Relaxed structures from a DFT study of interstitial Ni at the Si core of the basal 90° Shockley partial in SiC (P63mc)

They can include metastable forms and reference structures, such as a clean host or a free molecule. Learned potentials proposed many of the starting structures, and made any amorphous part.

The defect in the dipole's cell (C448NiSi448, charge -2), relaxed in r2SCAN:
897
Lattice="19.5527 -20.1928 -1.5565 17.7566 20.1928 1.5522 0 0 12.3107" pbc="T T T"
Si 8.974 -2.384 -0.185
C 8.89 -5.504 -0.063
C 17.587 -17.965 -0.018
Si 19.377 -17.339 -0.008
C 19.461 -15.447 -0.012
Si 15.945 -14.797 -0.011
Si 21.248 -14.825 -0.013
C 15.976 -12.905 -0.012
C 21.291 -12.92 -0.012
Si 14.211 -12.279 -0.013
Si 19.518 -12.29 -0.012
Si 24.857 -12.308 -0.019
C 14.205 -10.403 -0.014
C 19.521 -10.395 -0.012
C 24.866 -10.395 -0.014
Si 12.43 -9.793 -0.015
Si 17.743 -9.767 -0.012
Si 23.084 -9.754 -0.012
Si 28.433 -9.758 -0.015
C 12.41 -7.918 -0.02
C 17.717 -7.874 -0.011
C 23.073 -7.843 -0.01
C 28.443 -7.829 -0.008
Si 8.884 -7.353 -0.036
Si 14.169 -7.284 -0.013
Si 19.486 -7.242 -0.009
Si 24.856 -7.196 -0.009
Si 30.237 -7.203 -0.014
C 14.127 -5.407 -0.009
C 19.43 -5.351 -0.008
C 24.826 -5.283 -0.002
C 30.265 -5.288 -0.016
Si 10.644 -4.886 -0.02
Si 5.412 -4.81 -0.022
Si 15.87 -4.748 -0.006
Si 21.194 -4.706 -0.01
Si 32.088 -4.689 -0.009
Si 26.619 -4.617 0.029
C 10.653 -3.055 -0.009
C 5.495 -2.925 -0.019
C 15.768 -2.857 0.001
C 21.072 -2.811 -0.014
C 32.175 -2.785 -0.014
Si 13.985 -2.253 0.003
Si 3.796 -2.234 0.01
Si 19.255 -2.197 -0.007
Si 24.638 -2.113 0.011
Si 30.383 -2.107 -0.023
C 13.779 -0.365 0.027
C 19.044 -0.312 -0.003
C 36.028 -0.307 -0.011
C 26.565 -2.687 0.088
C 4.058 -0.344 0.07
Si 5.933 0.249 0.124
Si 11.985 0.232 0.071
Si 27.16 0.538 0.36
Si 9.401 0.209 1.201
C 8.074 -3.027 1.363
Si 25.07 0.536 1.408
C 8.964 2.098 1.413
C 20.237 -17.98 1.531
C 22.124 -15.464 1.529
C 16.813 -15.43 1.525
Si 18.59 -14.813 1.525
Si 23.924 -14.848 1.523
C 13.328 -12.884 1.527
C 18.631 -12.912 1.527
C 23.96 -12.935 1.522
Si 16.863 -12.284 1.526
Si 22.184 -12.295 1.526
C 11.55 -10.412 1.525
C 16.861 -10.399 1.526
C 22.191 -10.392 1.526
C 27.541 -10.405 1.524
Si 9.774 -9.809 1.522
Si 15.085 -9.779 1.526
Si 20.409 -9.762 1.527
Si 25.76 -9.752 1.526
C 9.764 -7.944 1.51
C 15.06 -7.895 1.525
C 20.387 -7.861 1.529
C 25.76 -7.829 1.53
Si 11.529 -7.326 1.525
Si 16.821 -7.258 1.528
Si 22.163 -7.227 1.529
Si 27.55 -7.185 1.536
C 6.259 -5.457 1.515
C 11.508 -5.465 1.528
C 16.767 -5.372 1.531
C 22.111 -5.331 1.531
C 27.556 -5.265 1.548
Si 8.031 -4.876 1.457
Si 13.24 -4.787 1.529
Si 18.521 -4.727 1.531
Si 23.883 -4.676 1.532
Si 29.392 -4.653 1.542
C 2.897 -2.872 1.54
C 13.166 -2.896 1.542
C 18.405 -2.833 1.534
C 23.747 -2.781 1.524
C 29.466 -2.757 1.548
Si 6.375 -2.355 1.526
Si 11.395 -2.309 1.526
Si 16.604 -2.216 1.541
Si 21.918 -2.173 1.527
Si 33.152 -2.175 1.519
C 1.351 -0.316 1.549
C 21.676 -0.29 1.529
C 33.393 -0.285 1.488
Si 19.88 0.33 1.539
Si 35.18 0.338 1.515
Si 29.939 0.397 1.517
C 19.714 2.223 1.541
Si 5.179 2.799 1.541
Si 10.745 2.76 1.517
Si 16.145 2.822 1.545
Si 21.458 2.867 1.538
Si 31.861 2.892 1.536
C 5.252 4.701 1.536
C 10.687 4.663 1.531
C 16.064 4.713 1.543
C 21.391 4.753 1.543
C 31.925 4.78 1.541
Si 7.056 5.311 1.511
Si 12.466 5.317 1.539
Si 17.834 5.356 1.543
Si 23.143 5.407 1.548
Si 28.426 5.455 1.544
C 7.083 7.233 1.527
C 12.445 7.228 1.542
C 17.798 7.251 1.543
C 23.117 7.286 1.545
C 28.427 7.322 1.541
Si 10.655 7.856 1.539
Si 16.012 7.87 1.544
Si 21.341 7.888 1.544
Si 26.653 7.914 1.547
C 10.658 9.773 1.543
C 16.008 9.763 1.545
C 21.329 9.766 1.542
C 26.644 9.776 1.537
Si 14.23 10.401 1.545
Si 19.559 10.396 1.543
Si 24.869 10.383 1.539
C 24.867 12.25 1.534
C 14.256 12.306 1.547
C 19.575 12.286 1.545
Si 16.044 12.928 1.546
Si 21.35 12.899 1.542
C 16.105 14.819 1.548
C 21.394 14.78 1.543
Si 17.899 15.449 1.549
Si 16.274 17.995 1.548
Si 27.667 -2.091 1.604
C 11.152 -0.42 1.592
C 16.384 -0.33 1.558
Si 3.155 0.308 1.569
Si 14.563 0.286 1.583
C 3.357 2.195 1.55
C 14.374 2.179 1.55
C 30.083 2.29 1.552
C 24.9 2.389 1.55
Si 26.655 2.992 1.598
C 26.662 4.848 1.57
C 18.02 17.343 1.552
C 28.16 -0.244 1.702
C 6.747 -0.521 1.759
C 8.277 -0.526 2.473
Si 8.809 -2.354 2.906
Si 8.883 -7.34 3.045
C 8.879 -5.48 3.02
Si 10.618 -4.831 3.049
C 26.5 -2.706 3.031
Si 24.626 -2.113 3.027
C 24.38 -0.227 3.005
C 30.868 -0.246 2.979
Si 22.532 0.365 3.048
Si 32.6 0.365 3.033
Si 7.939 2.724 2.972
C 7.956 4.646 3.027
C 17.581 -17.965 3.063
Si 19.37 -17.342 3.064
C 19.458 -15.447 3.066
Si 15.956 -14.785 3.064
Si 21.246 -14.823 3.067
C 15.983 -12.897 3.067
C 21.29 -12.919 3.064
Si 14.213 -12.282 3.067
Si 19.517 -12.29 3.066
Si 24.859 -12.31 3.059
C 14.207 -10.406 3.066
C 19.521 -10.395 3.066
C 24.867 -10.396 3.065
Si 12.433 -9.798 3.063
Si 17.742 -9.768 3.066
Si 23.083 -9.757 3.066
Si 28.433 -9.755 3.066
C 12.417 -7.928 3.058
C 17.716 -7.875 3.067
C 23.071 -7.846 3.068
C 28.444 -7.826 3.075
Si 14.172 -7.285 3.062
Si 19.484 -7.243 3.067
Si 24.853 -7.201 3.069
Si 30.24 -7.202 3.077
C 14.13 -5.408 3.064
C 19.428 -5.353 3.07
C 24.819 -5.294 3.07
C 30.274 -5.292 3.087
Si 5.412 -4.817 3.064
Si 15.871 -4.747 3.07
Si 21.191 -4.708 3.07
Si 32.103 -4.697 3.073
Si 26.609 -4.633 3.071
C 5.5 -2.941 3.072
C 10.575 -2.937 3.056
C 15.767 -2.854 3.078
C 21.067 -2.815 3.069
C 32.242 -2.807 3.06
Si 3.79 -2.245 3.08
Si 13.977 -2.247 3.085
Si 19.253 -2.198 3.074
Si 30.482 -2.121 3.072
C 3.976 -0.35 3.11
C 13.694 -0.366 3.14
C 19.035 -0.313 3.073
C 36.012 -0.302 3.073
Si 5.764 0.246 3.144
Si 0.512 0.326 3.093
Si 17.237 0.313 3.086
C 6.068 2.135 3.067
C 11.657 2.121 3.086
C 17.061 2.206 3.082
C 22.34 2.252 3.079
C 32.721 2.259 3.07
C 27.516 2.374 3.143
Si 2.487 2.829 3.09
Si 13.445 2.783 3.09
Si 18.816 2.845 3.079
Si 24.056 2.941 3.095
Si 34.498 2.874 3.074
Si 29.269 2.993 3.081
C 13.374 4.682 3.081
C 18.737 4.732 3.08
C 24.024 4.809 3.096
C 29.299 4.85 3.078
Si 9.757 5.279 3.065
Si 15.153 5.336 3.083
Si 20.497 5.375 3.082
Si 25.781 5.442 3.104
Si 31.074 5.433 3.079
C 9.761 7.21 3.076
C 15.122 7.239 3.083
C 20.462 7.264 3.082
C 25.769 7.311 3.09
Si 7.98 7.866 3.071
Si 13.333 7.861 3.083
Si 18.682 7.879 3.082
Si 23.994 7.903 3.085
Si 29.313 7.915 3.081
C 13.333 9.767 3.084
C 18.673 9.765 3.082
C 23.984 9.77 3.079
Si 11.553 10.421 3.083
Si 16.899 10.399 3.083
Si 22.212 10.391 3.081
C 11.572 12.342 3.086
C 16.923 12.295 3.085
C 22.219 12.27 3.08
Si 18.702 12.918 3.084
Si 23.992 12.869 3.073
Si 13.371 12.95 3.084
C 13.423 14.846 3.084
C 18.76 14.806 3.087
Si 20.544 15.429 3.084
Si 15.233 15.466 3.085
C 15.356 17.36 3.081
Si 18.92 17.983 3.093
Si 11.816 0.221 3.187
Si 27.866 0.549 3.388
Si 8.336 0.218 4.296
Si 30.046 0.588 4.406
C 8.059 -3.006 4.496
C 8.794 2.083 4.503
C 20.234 -17.976 4.606
Si 22.041 -17.355 4.611
C 22.123 -15.461 4.603
C 16.809 -15.436 4.604
Si 23.921 -14.851 4.597
Si 18.591 -14.81 4.607
C 13.326 -12.893 4.606
C 18.63 -12.912 4.605
C 23.96 -12.936 4.598
Si 16.863 -12.283 4.606
Si 22.183 -12.297 4.603
C 11.551 -10.413 4.602
C 16.86 -10.397 4.606
C 22.191 -10.395 4.604
C 27.54 -10.406 4.6
Si 9.775 -9.811 4.598
Si 15.085 -9.777 4.604
Si 20.408 -9.763 4.605
Si 25.761 -9.75 4.603
C 9.765 -7.947 4.583
C 15.059 -7.892 4.603
C 20.387 -7.861 4.607
C 25.76 -7.826 4.608
Si 11.528 -7.324 4.589
Si 16.821 -7.258 4.606
Si 22.164 -7.225 4.607
Si 27.547 -7.169 4.614
C 6.259 -5.463 4.597
C 11.506 -5.459 4.582
C 16.767 -5.372 4.609
C 22.114 -5.327 4.608
C 27.536 -5.227 4.627
Si 8.022 -4.866 4.556
Si 13.247 -4.799 4.603
Si 18.521 -4.726 4.61
Si 23.89 -4.674 4.607
Si 29.366 -4.586 4.619
C 2.899 -2.867 4.621
C 13.181 -2.919 4.613
C 18.404 -2.833 4.613
C 23.782 -2.767 4.599
C 29.57 -2.69 4.614
Si 11.415 -2.363 4.626
Si 6.378 -2.295 4.608
Si 16.605 -2.216 4.617
Si 21.928 -2.171 4.603
Si 33.159 -2.178 4.607
C 1.366 -0.318 4.641
C 16.397 -0.33 4.624
C 21.676 -0.289 4.583
C 33.375 -0.285 4.602
Si 14.589 0.288 4.64
Si 19.878 0.329 4.604
Si 35.172 0.34 4.618
Si 25.063 0.43 4.607
C 3.369 2.191 4.634
C 14.39 2.182 4.623
C 19.709 2.222 4.617
C 24.93 2.31 4.631
C 30.147 2.411 4.612
Si 10.675 2.687 4.597
Si 5.2 2.787 4.631
Si 16.153 2.826 4.622
Si 21.451 2.868 4.617
Si 31.906 2.944 4.614
C 10.654 4.622 4.611
C 5.259 4.691 4.615
C 16.069 4.715 4.62
C 21.388 4.754 4.621
C 26.66 4.831 4.646
C 31.945 4.812 4.616
Si 7.063 5.296 4.587
Si 12.449 5.297 4.617
Si 17.836 5.357 4.62
Si 23.137 5.419 4.626
Si 28.426 5.443 4.629
C 7.085 7.225 4.606
C 12.437 7.217 4.619
C 17.799 7.252 4.621
C 23.113 7.293 4.623
C 28.427 7.313 4.622
Si 10.653 7.856 4.616
Si 16.013 7.87 4.621
Si 21.339 7.891 4.622
Si 26.653 7.912 4.625
C 10.658 9.774 4.62
C 16.008 9.764 4.622
C 21.328 9.767 4.62
C 26.644 9.773 4.615
Si 14.231 10.404 4.622
Si 19.558 10.397 4.621
Si 24.87 10.384 4.616
C 14.256 12.309 4.623
C 19.574 12.285 4.622
C 24.868 12.254 4.611
Si 16.044 12.93 4.624
Si 21.348 12.899 4.62
C 16.104 14.822 4.625
C 21.392 14.778 4.621
Si 17.899 15.452 4.626
C 18.018 17.348 4.631
Si 16.27 17.997 4.627
Si 27.043 -2.063 4.659
C 6.593 -0.401 4.687
Si 3.181 0.302 4.665
Si 26.658 2.968 4.67
C 11.023 -0.534 4.835
C 26.799 -0.19 4.77
Ni 28.699 -0.915 5.135
C 9.481 -0.553 5.513
Si 8.974 -2.384 5.97
C 17.583 -17.966 6.139
Si 19.374 -17.34 6.148
C 19.459 -15.448 6.144
Si 15.945 -14.798 6.144
Si 21.247 -14.826 6.143
C 15.975 -12.906 6.143
C 21.291 -12.92 6.143
Si 14.211 -12.279 6.143
Si 19.518 -12.29 6.144
Si 24.857 -12.309 6.136
C 14.205 -10.403 6.142
C 19.521 -10.396 6.144
C 24.866 -10.395 6.141
Si 12.431 -9.793 6.14
Si 17.743 -9.768 6.144
Si 23.082 -9.757 6.143
Si 28.433 -9.757 6.14
C 12.41 -7.918 6.136
C 17.716 -7.874 6.144
C 23.069 -7.848 6.146
C 28.444 -7.828 6.147
Si 8.884 -7.353 6.119
Si 14.169 -7.284 6.142
Si 19.485 -7.242 6.146
Si 24.849 -7.203 6.146
Si 30.24 -7.206 6.143
C 8.89 -5.504 6.092
C 14.127 -5.407 6.146
C 19.429 -5.352 6.148
C 30.274 -5.301 6.143
Si 10.644 -4.886 6.136
Si 5.411 -4.81 6.134
Si 15.871 -4.748 6.149
Si 21.192 -4.707 6.148
C 10.653 -3.055 6.146
C 5.494 -2.925 6.136
C 21.072 -2.811 6.147
C 24.21 -0.254 6.112
C 36.022 -0.306 6.15
C 30.663 -0.235 6.094
Si 22.468 0.356 6.136
Si 32.513 0.37 6.122
C 11.682 2.124 6.142
Si 7.947 2.723 6.09
C 7.958 4.647 6.126
Si 9.758 5.286 6.145
Si 7.981 7.866 6.147
C 24.811 -5.296 6.153
Si 32.103 -4.7 6.151
Si 26.596 -4.631 6.189
C 15.77 -2.857 6.156
C 32.243 -2.803 6.164
Si 13.986 -2.252 6.159
Si 3.794 -2.234 6.165
Si 19.255 -2.197 6.152
Si 30.473 -2.16 6.161
Si 24.579 -2.118 6.189
C 13.779 -0.365 6.183
C 4.057 -0.344 6.226
C 19.043 -0.311 6.155
Si 11.985 0.232 6.226
Si 0.504 0.327 6.165
Si 17.232 0.311 6.167
C 6.1 2.142 6.183
C 17.058 2.205 6.163
C 22.331 2.251 6.154
C 32.702 2.253 6.15
C 27.508 2.354 6.222
Si 13.458 2.796 6.154
Si 18.815 2.842 6.16
Si 24.051 2.943 6.158
Si 29.269 2.944 6.174
Si 34.485 2.862 6.154
C 13.38 4.69 6.156
C 18.736 4.73 6.16
C 24.022 4.81 6.16
C 29.292 4.817 6.165
Si 15.156 5.338 6.157
Si 20.497 5.374 6.161
Si 25.783 5.441 6.179
Si 31.066 5.417 6.158
C 9.762 7.213 6.153
C 15.124 7.24 6.159
C 20.462 7.263 6.161
C 25.769 7.309 6.166
Si 13.334 7.86 6.157
Si 18.682 7.878 6.16
Si 23.994 7.903 6.162
Si 29.314 7.915 6.158
C 13.335 9.764 6.159
C 18.673 9.765 6.16
C 23.984 9.77 6.157
Si 11.556 10.415 6.16
Si 16.899 10.399 6.161
Si 22.212 10.39 6.158
C 11.578 12.33 6.165
C 16.922 12.296 6.163
C 22.219 12.269 6.158
Si 13.373 12.947 6.165
Si 18.702 12.919 6.162
Si 23.993 12.866 6.152
C 13.429 14.842 6.168
C 18.759 14.807 6.164
Si 20.544 15.431 6.163
Si 15.236 15.465 6.167
C 15.361 17.361 6.169
Si 18.922 17.983 6.175
C 26.456 -2.713 6.278
Si 5.933 0.249 6.279
Si 27.177 0.539 6.539
Si 9.401 0.209 7.356
C 8.074 -3.027 7.518
Si 8.031 -4.876 7.612
Si 25.073 0.531 7.565
C 8.964 2.098 7.568
C 20.236 -17.98 7.687
C 22.124 -15.465 7.684
C 16.81 -15.432 7.681
Si 18.588 -14.814 7.681
Si 23.924 -14.848 7.678
C 13.329 -12.885 7.682
C 18.63 -12.913 7.682
C 23.96 -12.936 7.677
Si 16.862 -12.285 7.681
Si 22.184 -12.296 7.681
C 11.55 -10.412 7.68
C 16.861 -10.399 7.682
C 22.191 -10.393 7.683
C 27.54 -10.406 7.678
Si 9.774 -9.809 7.678
Si 15.085 -9.78 7.681
Si 20.408 -9.763 7.683
Si 25.76 -9.753 7.681
C 9.764 -7.944 7.666
C 15.06 -7.895 7.68
C 20.386 -7.862 7.685
C 25.759 -7.831 7.685
Si 11.529 -7.326 7.68
Si 16.821 -7.258 7.684
Si 22.162 -7.228 7.685
Si 27.548 -7.186 7.689
C 6.259 -5.457 7.67
C 11.508 -5.465 7.684
C 16.767 -5.372 7.687
C 22.108 -5.332 7.688
C 27.553 -5.266 7.7
Si 13.24 -4.787 7.684
Si 18.521 -4.727 7.688
Si 23.88 -4.678 7.692
Si 29.391 -4.666 7.691
C 2.896 -2.872 7.697
C 13.166 -2.896 7.697
C 18.405 -2.833 7.691
C 23.737 -2.783 7.709
C 29.471 -2.777 7.694
Si 6.375 -2.355 7.681
Si 11.395 -2.308 7.681
Si 16.604 -2.216 7.697
Si 21.914 -2.174 7.698
Si 33.155 -2.179 7.696
Si 27.668 -2.089 7.742
C 11.152 -0.42 7.747
C 1.35 -0.316 7.705
C 16.384 -0.33 7.715
C 21.674 -0.291 7.69
C 33.374 -0.286 7.656
Si 3.155 0.307 7.725
Si 14.563 0.286 7.739
Si 19.879 0.33 7.698
Si 35.17 0.338 7.677
Si 29.939 0.393 7.689
C 3.356 2.195 7.706
C 14.374 2.179 7.706
C 19.713 2.223 7.698
C 30.083 2.285 7.709
C 24.903 2.386 7.704
Si 5.179 2.799 7.696
Si 10.746 2.76 7.672
Si 16.145 2.822 7.701
Si 21.458 2.867 7.697
Si 31.86 2.889 7.692
C 5.252 4.701 7.692
C 10.687 4.663 7.686
C 16.064 4.713 7.698
C 21.391 4.752 7.701
C 26.663 4.846 7.727
C 31.925 4.777 7.696
Si 7.056 5.311 7.666
Si 12.466 5.317 7.694
Si 17.834 5.356 7.698
Si 23.143 5.407 7.707
Si 28.427 5.453 7.7
C 7.083 7.233 7.682
C 12.445 7.228 7.697
C 17.798 7.251 7.699
C 23.117 7.285 7.703
C 28.427 7.32 7.697
Si 10.655 7.856 7.694
Si 16.012 7.87 7.699
Si 21.341 7.888 7.7
Si 26.653 7.913 7.702
C 10.659 9.774 7.698
C 16.008 9.764 7.7
C 21.329 9.766 7.698
C 26.645 9.775 7.693
Si 14.23 10.401 7.7
Si 19.559 10.397 7.699
Si 24.869 10.382 7.695
C 24.867 12.25 7.69
C 14.255 12.306 7.704
C 19.574 12.286 7.7
Si 16.043 12.929 7.703
Si 21.349 12.9 7.697
C 16.104 14.821 7.706
C 21.393 14.78 7.698
Si 17.899 15.449 7.705
C 18.018 17.343 7.711
Si 16.273 17.995 7.71
Si 26.658 2.989 7.757
C 6.747 -0.521 7.914
C 28.162 -0.241 7.918
C 8.278 -0.526 8.628
Si 8.809 -2.354 9.061
Si 7.939 2.724 9.128
C 17.579 -17.965 9.219
Si 19.368 -17.342 9.22
C 19.457 -15.447 9.222
Si 15.954 -14.788 9.22
Si 21.245 -14.823 9.223
C 15.982 -12.899 9.222
C 21.289 -12.919 9.22
Si 14.213 -12.282 9.223
Si 19.517 -12.29 9.222
Si 24.859 -12.31 9.214
C 14.207 -10.406 9.221
C 19.521 -10.395 9.222
C 24.867 -10.396 9.22
Si 12.433 -9.798 9.219
Si 17.742 -9.769 9.221
Si 23.084 -9.756 9.221
Si 28.433 -9.758 9.22
C 12.416 -7.928 9.214
C 17.716 -7.875 9.223
C 23.073 -7.844 9.223
C 28.442 -7.83 9.229
Si 8.883 -7.34 9.2
Si 14.171 -7.285 9.218
Si 19.485 -7.243 9.223
Si 24.856 -7.197 9.224
Si 30.238 -7.208 9.233
C 8.879 -5.48 9.175
C 14.13 -5.408 9.219
C 19.428 -5.353 9.227
C 24.827 -5.287 9.225
C 30.267 -5.296 9.245
Si 5.412 -4.817 9.219
Si 10.618 -4.831 9.204
Si 15.87 -4.747 9.226
Si 21.191 -4.708 9.228
Si 32.094 -4.701 9.232
Si 26.62 -4.617 9.23
C 5.501 -2.941 9.227
C 10.576 -2.937 9.211
C 15.766 -2.854 9.233
C 21.063 -2.816 9.233
C 32.194 -2.807 9.236
C 26.572 -2.687 9.227
Si 3.791 -2.245 9.236
Si 13.976 -2.247 9.241
Si 19.252 -2.199 9.233
Si 24.676 -2.119 9.201
Si 30.419 -2.116 9.232
C 19.034 -0.314 9.23
C 30.828 -0.253 9.178
C 36.01 -0.302 9.229
C 24.395 -0.236 9.159
Si 0.512 0.326 9.249
Si 17.236 0.312 9.242
Si 22.543 0.36 9.206
Si 32.571 0.36 9.205
C 6.068 2.135 9.222
C 11.656 2.121 9.242
C 17.061 2.206 9.238
C 22.345 2.248 9.236
C 32.712 2.254 9.227
Si 2.487 2.829 9.246
Si 13.445 2.783 9.245
Si 18.816 2.845 9.235
Si 34.492 2.871 9.231
Si 29.276 2.991 9.244
C 7.956 4.646 9.182
C 13.374 4.682 9.236
C 18.737 4.732 9.236
C 29.301 4.848 9.235
Si 9.757 5.279 9.22
Si 15.153 5.336 9.238
Si 20.496 5.375 9.238
Si 31.075 5.432 9.235
C 9.761 7.21 9.232
C 15.122 7.239 9.238
C 20.462 7.263 9.238
C 25.769 7.31 9.245
Si 7.98 7.865 9.225
Si 13.333 7.86 9.238
Si 18.682 7.878 9.237
Si 23.995 7.903 9.24
Si 29.314 7.915 9.236
C 13.334 9.766 9.24
C 18.673 9.765 9.237
C 23.984 9.77 9.235
Si 11.554 10.419 9.239
Si 16.899 10.399 9.239
Si 22.212 10.391 9.236
C 11.573 12.338 9.244
C 16.922 12.295 9.241
C 22.219 12.27 9.235
Si 13.371 12.946 9.244
Si 18.702 12.918 9.24
Si 23.992 12.869 9.228
C 13.424 14.841 9.248
C 18.76 14.806 9.243
Si 20.543 15.429 9.24
Si 15.234 15.464 9.247
C 3.977 -0.35 9.265
C 13.694 -0.365 9.295
Si 5.765 0.246 9.299
Si 11.816 0.221 9.342
C 27.522 2.375 9.303
Si 24.065 2.93 9.255
C 24.027 4.802 9.254
Si 25.782 5.442 9.26
C 15.358 17.36 9.254
Si 18.92 17.983 9.25
Si 27.879 0.563 9.615
Si 8.336 0.218 10.451
Si 29.974 0.535 10.631
C 9.765 -7.946 10.738
Si 11.528 -7.324 10.744
C 11.506 -5.459 10.737
Si 8.022 -4.866 10.711
C 8.059 -3.006 10.651
C 21.682 -0.292 10.737
C 8.794 2.083 10.658
Si 7.063 5.296 10.742
C 20.235 -17.976 10.76
Si 22.042 -17.355 10.766
C 22.124 -15.461 10.758
C 16.809 -15.435 10.76
Si 23.921 -14.851 10.752
Si 18.591 -14.81 10.762
C 13.326 -12.892 10.761
C 18.629 -12.912 10.761
C 23.96 -12.936 10.753
Si 16.862 -12.284 10.761
Si 22.184 -12.296 10.758
C 11.551 -10.412 10.757
C 16.86 -10.398 10.761
C 22.192 -10.393 10.76
C 27.54 -10.406 10.756
Si 9.775 -9.81 10.753
Si 15.085 -9.777 10.759
Si 20.409 -9.762 10.761
Si 25.76 -9.751 10.759
C 15.059 -7.892 10.759
C 20.39 -7.859 10.762
C 25.76 -7.827 10.763
Si 16.821 -7.258 10.761
Si 22.167 -7.222 10.762
Si 27.545 -7.177 10.768
C 6.26 -5.463 10.752
C 16.767 -5.372 10.764
C 22.12 -5.324 10.764
C 27.535 -5.244 10.78
Si 13.246 -4.798 10.758
Si 18.52 -4.726 10.766
Si 23.899 -4.668 10.763
Si 29.343 -4.606 10.768
C 2.901 -2.867 10.776
C 13.18 -2.919 10.768
C 18.401 -2.834 10.77
C 23.803 -2.765 10.756
C 29.342 -2.633 10.767
Si 11.415 -2.363 10.781
Si 6.378 -2.295 10.763
Si 16.604 -2.216 10.773
Si 21.941 -2.172 10.759
Si 33.137 -2.175 10.765
Si 27.379 -2.064 10.824
C 6.593 -0.401 10.842
C 1.369 -0.318 10.795
C 16.396 -0.33 10.78
C 33.372 -0.285 10.758
Si 3.183 0.302 10.819
Si 14.588 0.288 10.796
Si 19.881 0.328 10.758
Si 35.169 0.339 10.772
Si 25.108 0.389 10.755
C 3.37 2.191 10.789
C 14.389 2.182 10.779
C 19.711 2.221 10.772
C 24.949 2.287 10.786
C 30.142 2.388 10.772
Si 10.675 2.687 10.752
Si 5.2 2.787 10.786
Si 16.152 2.826 10.777
Si 21.454 2.866 10.772
Si 31.895 2.934 10.772
Si 26.665 2.973 10.827
C 10.654 4.622 10.766
C 5.259 4.691 10.771
C 16.068 4.715 10.775
C 21.389 4.752 10.776
C 26.661 4.835 10.802
C 31.942 4.807 10.772
Si 12.449 5.297 10.773
Si 17.836 5.357 10.775
Si 23.138 5.416 10.781
Si 28.428 5.444 10.784
C 7.085 7.225 10.761
C 12.437 7.216 10.774
C 17.799 7.252 10.776
C 23.114 7.291 10.778
C 28.427 7.314 10.777
Si 10.653 7.855 10.771
Si 16.013 7.87 10.776
Si 21.339 7.891 10.777
Si 26.653 7.912 10.78
C 10.658 9.773 10.776
C 16.009 9.764 10.777
C 21.328 9.767 10.775
C 26.644 9.773 10.77
Si 14.231 10.403 10.778
Si 19.558 10.396 10.776
Si 24.87 10.384 10.772
C 14.256 12.307 10.782
C 19.574 12.285 10.778
C 24.868 12.255 10.766
Si 16.044 12.929 10.781
Si 21.348 12.898 10.775
C 16.105 14.821 10.784
C 21.393 14.778 10.776
Si 17.899 15.452 10.783
C 18.019 17.348 10.791
Si 16.27 17.996 10.789
C 11.022 -0.534 10.991
C 26.879 -0.232 10.953
C 9.481 -0.553 11.668
C 30.656 -0.218 12.232
Si 7.947 2.723 12.246
C 24.223 -0.258 12.261
Si 0.507 0.327 12.318
Si 17.232 0.311 12.321
Si 22.48 0.352 12.285
Si 32.512 0.371 12.278
C 6.1 2.142 12.338
C 11.682 2.124 12.297
C 17.059 2.205 12.318
C 22.336 2.248 12.307
C 32.703 2.254 12.307
Si 13.458 2.796 12.309
Si 18.816 2.841 12.314
Si 24.058 2.934 12.308
Si 29.271 2.947 12.326
Si 34.485 2.863 12.31
C 7.958 4.647 12.282
C 13.38 4.69 12.311
C 18.736 4.73 12.314
C 24.024 4.805 12.312
C 29.292 4.82 12.321
Si 9.758 5.286 12.301
Si 15.156 5.338 12.312
Si 20.497 5.373 12.315
Si 25.782 5.443 12.333
Si 31.066 5.418 12.313
C 9.762 7.213 12.309
C 15.124 7.24 12.314
C 20.462 7.263 12.315
C 25.769 7.31 12.321
Si 7.981 7.865 12.303
Si 13.334 7.859 12.312
Si 18.682 7.878 12.316
Si 23.994 7.904 12.317
Si 29.314 7.916 12.313
C 13.335 9.763 12.315
C 18.673 9.764 12.316
C 23.984 9.77 12.311
Si 11.555 10.414 12.316
Si 16.899 10.398 12.316
Si 22.212 10.39 12.313
C 11.577 12.33 12.321
C 16.923 12.295 12.318
C 22.219 12.269 12.313
Si 13.372 12.947 12.321
Si 18.703 12.918 12.317
Si 23.993 12.866 12.307
C 13.424 14.844 12.325
C 18.761 14.806 12.319
Si 20.545 15.431 12.318
Si 15.232 15.465 12.323
C 15.346 17.362 12.325
Si 18.926 17.982 12.33
C 27.509 2.356 12.378
